Relaxed crystal structures

Sr2TmNbO6 (Imm2), relaxed in r2SCAN+rVV10:
{"group": "Imm2", "cell": {"a": 5.836, "b": 8.249, "c": 5.866}, "sites": [["Sr", "4d", 0, 0.2505, 0], ["Tm", "2a", 0, 0, 0.4792], ["Nb", "2b", 0, 0.5, 0.4765], ["O", "4c", 0.2545, 0, 0.2024], ["O", "4c", 0.2674, 0, 0.7249], ["O", "4d", 0, 0.261, 0.4584]]}

SrCO3 (Pnma), relaxed in r2SCAN+rVV10:
{"group": "Pnma", "cell": {"a": 5.924, "b": 5.1, "c": 8.391}, "sites": [["Sr", "4c", 0.2428, 0.25, 0.0835], ["C", "4c", 0.0894, 0.25, 0.7409], ["O", "4c", 0.0998, 0.25, 0.5878], ["O", "8d", 0.0896, 0.0315, 0.8181]]}

SrSnS3 (Pnma), relaxed in r2SCAN+rVV10:
{"group": "Pnma", "cell": {"a": 8.266, "b": 3.874, "c": 14.128}, "sites": [["Sr", "4c", 0.0787, 0.25, 0.1766], ["Sn", "4c", 0.3275, 0.25, 0.9414], ["S", "4c", 0.201, 0.25, 0.7844], ["S", "4c", 0.3482, 0.25, 0.5046], ["S", "4c", 0.4725, 0.25, 0.1051]]}

SrCaSmBiO6 (P-1), relaxed in r2SCAN+rVV10:
{"group": "P-1", "cell": {"a": 5.813, "b": 6.029, "c": 8.369, "alpha": 90.01, "beta": 89.79, "gamma": 89.83}, "sites": [["Sr", "2i", 0.0116, 0.5536, 0.2483], ["Ca", "2i", 0.4839, 0.0507, 0.2508], ["Sm", "1a", 0, 0, 0], ["Sm", "1h", 0.5, 0.5, 0.5], ["Bi", "1b", 0, 0, 0.5], ["Bi", "1e", 0.5, 0.5, 0], ["O", "2i", 0.1258, 0.0377, 0.7364], ["O", "2i", 0.1844, 0.287, 0.4398], ["O", "2i", 0.2051, 0.3133, 0.0479], ["O", "2i", 0.2924, 0.8136, 0.435], ["O", "2i", 0.3226, 0.7939, 0.0682], ["O", "2i", 0.3982, 0.5649, 0.7629]]}

SrCaSmBiO6 (Pc), relaxed in r2SCAN+rVV10:
{"group": "Pn", "cell": {"a": 5.756, "b": 6.027, "c": 8.289, "beta": 90.3}, "sites": [["Sr", "2a", 0.012, 0.2977, 0.25], ["Sm", "2a", 0.9761, 0.184, 0.7533], ["Ca", "2a", -0.0027, 0.7434, 0.0005], ["Bi", "2a", -0.001, 0.7455, 0.499], ["O", "2a", 0.1017, 0.8096, 0.7373], ["O", "2a", 0.8596, 0.7018, 0.2637], ["O", "2a", 0.1997, 0.0214, 0.4281], ["O", "2a", 0.8364, 0.4444, 0.5658], ["O", "2a", 0.301, 0.5711, 0.4357], ["O", "2a", 0.716, 0.9489, 0.5521]]}

BaSr3Ti4O12 (R3m), relaxed in r2SCAN+rVV10:
{"group": "R3m", "cell": {"a": 11.093, "c": 6.803}, "sites": [["Ba", "3a", 0, 0, -0.0014], ["Sr", "9b", 0.1668, 0.8332, 0.3356], ["Ti", "3a", 0, 0, 0.505], ["Ti", "9b", 0.8334, 0.1666, 0.1723], ["O", "9b", 0.9157, 0.0843, 0.3275], ["O", "9b", 0.0837, 0.9163, 0.6554], ["O", "18c", 0.252, -0.0001, 0.9904]]}
